Relaxed structures from a DFT study of an O vacancy near the interface of amorphous SiO2 on amorphous InGaZnO4 (model 2)

They can include metastable forms and reference structures, such as a clean host or a free molecule. Learned potentials proposed many of the starting structures, and made any amorphous part.

A reaction's end (Ga20H2In20O149Si35Zn20), relaxed in HSE06:
246
Lattice="11 0 0 0 11 0 0 0 26.7144" pbc="T T T"
O 6.877 1.257 0.044
O 1.296 6.931 0.036
O 3.507 9.071 0.128
In 10.965 9.068 0.089
Zn 8.912 1.064 0.165
O 7.139 3.79 0.444
Zn 10.587 3.379 0.594
O 6.735 6.765 0.654
Zn 5.861 0.013 1.041
O 6.784 9.342 1.001
O 9.691 10.527 0.977
Ga 2.509 10.536 1.108
Zn 2.71 7.608 1.289
O 9.905 7.863 1.412
O 9.372 2.312 1.688
Zn 2.238 2.628 1.709
Zn 10.939 6.247 1.693
O 4.023 6.299 1.725
O 4.18 0.006 1.83
O 1.458 9.165 1.803
O 0.84 4.104 1.943
O 9.022 5.317 1.92
O 1.561 0.886 2.084
In 8.579 9.185 2.303
Zn 10.468 0.771 2.439
In 7.907 3.493 2.582
In 5.813 6.667 2.566
O 3.428 3.391 2.94
O 1.444 6.765 2.919
O 6.577 2.072 3.346
In 2.931 5.347 3.276
O 7.497 7.675 3.423
Ga 4.5 10.255 3.529
O 8.906 10.832 3.535
O 6.818 5.119 3.627
Ga 1.512 8.515 3.633
Ga 8.652 6.056 3.669
O 3.441 8.769 3.731
O 6.311 10.243 3.76
In 0.163 3.682 3.866
Zn 4.76 2.444 3.963
Zn 1.864 0.77 4.156
O 0.168 1.686 4.207
O 9.218 4.104 4.337
Ga 7.319 0.717 4.395
O 4.492 6.336 4.426
O 3.79 0.669 4.48
O 9.998 6.85 4.577
O 0.857 10.003 4.583
Zn 10.057 0.146 5.147
O 1.6 4.68 5.095
Zn 6.878 8.716 5.105
Ga 5.792 5.194 5.297
O 4.574 3.729 5.519
O 1.752 7.804 5.542
Ga 3.692 7.783 5.456
O 8.586 1.394 5.611
O 5.002 9.087 5.94
O 8.272 9.625 6.125
O 6.125 1.022 6.245
Ga 2.817 3.673 6.161
In 0.203 6.405 6.157
O 6.627 6.775 6.158
O 2.439 1.86 6.374
In 9.025 3.286 6.363
O 7.059 4.261 6.396
Ga 1.078 9.52 6.446
In 4.235 0.184 6.525
O 0.009 0.036 6.889
O 3.916 6.777 7.043
O 9.533 5.311 7.152
Zn 7.821 0.415 7.264
Zn 6.177 2.735 7.28
O 10.888 3.058 7.341
Ga 7.731 5.834 7.326
O 2.675 9.925 7.265
Ga 0.905 1.537 7.413
Zn 5.532 7.812 7.474
O 10.86 8.39 7.469
Ga 9.032 8.875 7.582
O 2.85 4.188 7.909
O 8.064 2.3 8.12
O 1.035 6.132 8.183
Ga 2.947 6.023 8.378
O 8.218 7.427 8.357
O 4.396 0.647 8.615
Zn 10.91 4.551 8.6
O 8.357 10.154 8.795
Zn 3.315 2.558 8.89
O 5.412 3.104 9.011
O 1.628 1.513 9.108
O 7.173 5.293 9.071
O 5.414 8.771 9.066
Ga 0.634 7.857 9.242
In 3.539 9.732 9.17
O 2.543 7.775 9.56
Ga 8.595 2.721 9.809
O 4.158 5.806 9.823
Ga 8.691 6.212 9.827
Ga 5.64 4.693 9.923
Zn 9.81 10.601 10.036
O 9.482 4.409 10.145
O 0.474 9.601 10.072
O 9.944 1.534 10.206
O 10.303 7.104 10.252
In 7.028 8.997 10.295
In 5.29 1.382 10.404
Ga 0.673 2.011 10.565
O 3.717 2.675 10.864
O 1.041 3.801 10.942
O 7.351 2.177 11.104
O 3.462 10.57 11.065
Ga 3.679 7.097 11.158
O 7.857 7.166 11.19
O 6.086 10.67 11.303
O 8.705 9.761 11.539
Ga 2.746 3.91 11.709
O 5.933 4.781 11.753
In 1.553 10.117 11.763
Zn 10.567 4.69 11.935
O 5.275 7.886 11.901
O 0.912 1.108 12.138
O 2.997 5.683 12.269
In 9.639 7.971 12.256
O 2.683 8.268 12.296
In 7.625 0.424 12.443
Zn 6.921 3.414 12.678
In 6.674 6.452 12.782
In 4.383 9.666 12.751
O 10.753 6.328 12.853
Zn 1.446 7.05 13.19
O 0.29 9.072 13.321
O 6.224 1.845 13.511
O 2.637 3.422 13.483
O 10.339 3.452 13.646
O 8.077 4.724 13.591
O 2.429 10.489 13.817
O 8.935 0.657 13.909
In 0.972 2.125 13.914
O 8.156 7.59 13.856
O 5.592 10.487 14.181
In 3.485 5.098 14.289
O 5.291 6.23 14.441
Si 1.128 9.858 14.503
Si 9.176 4.078 14.617
Si 5.634 0.992 14.763
O 0.158 0.064 15.032
O 2.179 6.506 15.087
O 4.181 1.551 15.222
Si 9.52 10.949 15.195
Si 8.17 8.085 15.394
O 9.015 9.444 15.418
O 8.325 3.011 15.497
Si 5.311 7.241 15.74
O 4.034 8.231 15.658
O 1.671 2.471 15.756
O 9.874 4.99 15.787
O 6.605 8.162 15.832
O 1.444 8.912 15.77
O 6.598 1.141 16.074
Si 3.2 2.419 16.139
Si 2.524 7.763 16.064
O 3.921 3.987 16.182
O 9.176 0.752 16.547
Si 7.984 1.835 16.541
O 8.818 7.169 16.538
O 5.121 6.221 16.985
Si 9.423 5.802 17.112
Si 4.696 4.74 17.453
O 2.543 7.472 17.638
O 3.224 1.931 17.666
O 5.972 3.915 17.907
O 8.325 5.013 18
O 7.961 2.384 18.063
O 10.601 6.178 18.157
O 0.8 0.759 18.386
Si 7.438 3.81 18.587
O 3.691 4.803 18.687
Si 2.07 1.744 18.769
O 1.454 3.157 19.249
Si 2.61 7.876 19.198
O 9.922 9.736 19.218
O 3.019 9.416 19.43
Si 10.898 0.022 19.525
Si 10.899 6.516 19.717
O 1.181 7.482 19.815
O 2.937 1.043 19.947
O 3.7 7.018 20.007
O 7.394 3.867 20.207
Si 3.838 5.429 20.178
O 9.948 1.1 20.294
O 9.736 7.4 20.44
O 0.155 5.104 20.491
Si 2.594 10.568 20.493
Si 1.298 3.957 20.645
Si 9.336 8.964 20.562
O 0.997 10.487 20.601
O 5.286 5.219 20.799
O 7.743 9.012 20.919
O 2.678 4.722 21.041
Si 6.467 4.354 21.447
Si 9.409 0.567 21.733
O 7.791 0.501 21.839
O 1.024 2.818 21.758
O 9.851 9.963 21.787
O 3.238 10.427 21.935
O 5.773 3.095 22.187
Si 7.289 9.971 22.178
O 5.701 9.819 22.284
O 7.236 5.25 22.542
H 5.039 7.269 22.503
O 10.03 1.514 22.875
H 4.578 6.962 22.997
Si 4.428 10.496 22.994
Si 0.472 2.211 23.138
O 4.88 0.974 23.446
O 9.632 4.929 23.442
O 8.694 7.306 23.431
Si 5.25 2.522 23.583
Si 8.258 5.766 23.691
O 7.909 9.699 23.659
O 1.335 1.123 23.989
O 3.888 3.243 24.142
O 0.514 3.422 24.188
O 3.882 9.745 24.296
O 0.964 5.941 24.351
Si 8.866 8.611 24.391
Si 10.816 4.816 24.52
O 6.406 2.802 24.705
O 10.329 9.038 24.834
O 3.199 7.252 24.941
Si 3.999 8.59 25.399
Si 2.061 6.249 25.501
O 5.58 8.262 25.501
Si 1.12 1.184 25.613
Si 3.401 3.373 25.676
O 8.145 8.2 25.798
O 2.784 4.833 25.937
O 10.235 4.811 26.043
O 10.687 1.738 26.101
O 2.278 2.279 26.208
O 1.472 10.744 26.248
Si 6.274 2.716 26.328
In 8.13 5.491 26.369
O 4.677 2.961 26.621
Si 6.751 8.182 26.587

A reaction's end (Ga20H2In20O149Si35Zn20), relaxed in HSE06:
246
Lattice="11 0 0 0 11 0 0 0 26.7144" pbc="T T T"
In 10.94 9.04 0.052
O 3.45 9.087 0.103
Zn 8.991 1.176 0.238
O 6.925 1.514 0.172
In 8.584 5.949 0.329
Zn 10.76 3.469 0.696
O 7.164 4.021 0.675
O 6.707 6.989 0.822
Zn 5.818 0.221 0.934
O 6.706 9.533 0.913
O 9.694 10.533 0.986
Ga 2.49 10.537 1.093
Zn 2.635 7.572 1.21
O 9.67 7.794 1.299
O 3.924 6.267 1.72
O 4.178 0.05 1.795
O 9.492 2.396 1.802
Zn 2.377 2.549 1.777
O 1.403 9.185 1.808
O 1.03 4.045 2.117
O 1.597 0.862 2.16
O 9.119 5.337 2.237
In 8.402 9.254 2.257
Zn 10.528 0.731 2.459
Zn 10.671 6.651 2.5
In 7.883 3.449 2.633
In 5.701 6.639 2.61
O 3.558 3.359 2.989
O 1.48 6.864 2.971
In 2.812 5.254 3.195
O 6.601 2.027 3.421
O 7.453 7.653 3.482
Ga 4.545 10.29 3.463
O 8.915 10.803 3.544
Ga 1.646 8.621 3.643
O 6.745 5.087 3.693
O 3.531 8.779 3.723
O 6.339 10.208 3.778
In 0.051 3.614 3.875
Ga 8.457 5.997 3.93
Zn 4.809 2.412 4.069
Zn 1.895 0.836 4.294
O 0.134 1.636 4.254
Ga 7.352 0.671 4.443
O 4.421 6.264 4.429
O 3.845 0.632 4.519
O 9.137 4.063 4.46
O 10.03 6.765 4.507
O 0.916 10.018 4.632
O 1.523 4.665 5.113
Zn 6.867 8.696 5.128
Zn 10.068 0.092 5.165
Ga 5.708 5.155 5.365
Ga 3.706 7.717 5.468
O 4.547 3.668 5.633
O 1.787 7.796 5.566
O 8.611 1.335 5.669
O 5.017 9.007 5.985
O 6.64 6.721 6.15
O 8.294 9.568 6.121
Ga 2.749 3.641 6.16
In 0.246 6.36 6.157
O 6.155 0.965 6.265
O 2.322 1.834 6.279
In 8.999 3.234 6.439
O 7.026 4.224 6.438
In 4.305 0.059 6.527
Ga 1.09 9.489 6.478
O 10.989 10.976 6.935
O 3.956 6.672 7.043
O 9.539 5.31 7.139
Zn 7.84 0.379 7.302
Zn 6.135 2.689 7.295
Ga 7.725 5.786 7.348
O 2.689 9.897 7.281
Ga 0.871 1.498 7.422
O 10.848 3.015 7.423
Zn 5.547 7.739 7.505
O 10.862 8.331 7.458
Ga 9.039 8.83 7.588
O 2.789 4.126 7.919
O 8.028 2.267 8.155
O 1.048 6.103 8.194
Ga 2.953 5.961 8.381
O 8.196 7.397 8.365
O 4.402 0.625 8.599
Zn 10.937 4.527 8.643
O 8.363 10.114 8.794
Zn 3.313 2.515 8.894
O 5.389 3.073 9.031
O 1.635 1.461 9.098
O 7.167 5.259 9.09
O 5.41 8.741 9.064
Ga 0.641 7.822 9.243
In 3.541 9.71 9.18
O 2.553 7.747 9.554
Ga 8.593 2.699 9.828
O 4.148 5.76 9.827
Ga 8.688 6.186 9.836
Ga 5.635 4.657 9.939
O 0.481 9.575 10.047
Zn 9.815 10.573 10.03
O 9.945 1.507 10.198
O 9.473 4.39 10.155
O 10.3 7.08 10.247
In 7.027 8.964 10.29
In 5.268 1.353 10.419
Ga 0.674 1.995 10.542
O 3.687 2.637 10.873
O 1.034 3.795 10.892
O 7.348 2.159 11.111
Ga 3.665 7.076 11.145
O 3.463 10.566 11.058
O 7.848 7.138 11.191
O 6.082 10.637 11.281
O 8.704 9.733 11.524
Ga 2.73 3.899 11.697
In 1.546 10.113 11.739
O 5.914 4.75 11.765
Zn 10.57 4.673 11.931
O 5.261 7.859 11.883
O 0.905 1.098 12.116
O 2.971 5.676 12.252
In 9.623 7.949 12.257
O 2.671 8.26 12.279
In 7.61 0.399 12.419
Zn 6.918 3.392 12.69
In 4.358 9.631 12.743
O 10.744 6.313 12.849
In 6.654 6.426 12.779
Zn 1.424 7.065 13.192
O 0.286 9.06 13.293
O 6.191 1.814 13.469
O 2.593 3.431 13.472
O 10.339 3.439 13.612
O 8.068 4.704 13.595
O 8.133 7.559 13.842
O 2.419 10.489 13.789
O 8.897 0.581 13.899
In 0.959 2.101 13.9
O 5.538 10.47 14.164
In 3.438 5.115 14.276
O 5.26 6.239 14.427
Si 1.117 9.859 14.471
Si 9.182 4.053 14.6
Si 5.598 0.977 14.73
O 0.143 0.063 14.983
O 2.154 6.533 15.093
O 4.174 1.591 15.206
Si 9.514 10.88 15.171
O 8.363 2.938 15.444
Si 8.149 8.043 15.384
O 9.066 9.358 15.403
O 4.005 8.276 15.592
O 1.642 2.437 15.747
Si 5.273 7.277 15.706
O 9.88 4.958 15.776
O 6.58 8.182 15.798
O 1.413 8.934 15.75
O 6.592 1.083 16.013
Si 3.173 2.437 16.122
Si 2.51 7.804 16.052
O 3.819 4.037 16.162
O 9.162 0.666 16.523
Si 7.984 1.758 16.471
O 8.726 7.086 16.529
O 5.02 6.286 16.962
Si 9.431 5.769 17.108
Si 4.715 4.758 17.371
O 6.073 3.946 17.48
O 2.547 7.583 17.633
O 3.235 1.974 17.654
O 7.94 2.304 17.983
O 8.411 4.927 18.036
O 10.606 6.236 18.123
O 0.834 0.805 18.384
Si 7.391 3.744 18.405
O 3.917 4.718 18.746
Si 2.093 1.798 18.771
O 1.47 3.215 19.238
Si 2.617 7.945 19.206
O 9.953 9.805 19.204
Si 10.928 0.084 19.529
O 3.051 9.464 19.53
Si 10.893 6.579 19.69
O 1.185 7.536 19.8
O 2.966 1.108 19.948
O 3.716 7.037 19.931
O 7.033 3.702 19.958
Si 3.884 5.468 20.187
O 9.981 1.176 20.279
O 9.732 7.473 20.4
O 0.145 5.165 20.464
Si 9.332 9.036 20.535
Si 1.294 4.025 20.629
O 1.018 10.567 20.625
Si 2.617 10.655 20.551
O 7.734 9.107 20.869
O 2.673 4.793 21
O 5.265 5.359 20.964
Si 6.535 4.441 21.294
Si 9.424 0.637 21.709
O 7.804 0.599 21.774
O 1.018 2.91 21.763
O 7.736 5.382 21.792
O 9.848 10.029 21.763
O 3.237 10.615 22.016
Si 7.276 10.082 22.117
O 5.683 9.969 22.229
O 6.008 3.341 22.347
O 10.044 1.557 22.87
Si 4.483 10.697 23.02
Si 0.445 2.322 23.148
Si 8.123 5.929 23.277
O 8.702 7.437 23.327
O 5.01 1.168 23.442
O 7.876 9.81 23.602
Si 5.378 2.719 23.676
O 9.357 4.985 23.719
O 1.36 1.295 24.02
H 6.845 5.816 23.989
O 3.974 3.4 24.184
O 0.368 3.543 24.166
O 0.801 6.057 24.274
Si 8.8 8.703 24.35
O 4.004 9.96 24.364
Si 10.684 4.917 24.612
O 3.082 7.449 24.711
O 6.477 3.006 24.847
O 10.262 9.104 24.828
Si 1.964 6.44 25.333
Si 3.94 8.682 25.341
H 8.059 5.913 25.456
O 5.473 8.198 25.505
Si 1.182 1.327 25.645
Si 3.431 3.595 25.696
O 8.021 8.371 25.742
O 2.729 5.044 25.823
O 10.756 1.849 26.191
O 2.338 2.446 26.233
O 10.397 4.893 26.202
O 1.516 10.868 26.244
Si 6.328 3.005 26.471
O 1.265 7.208 26.571
Si 6.655 8.285 26.573
O 4.702 3.257 26.687
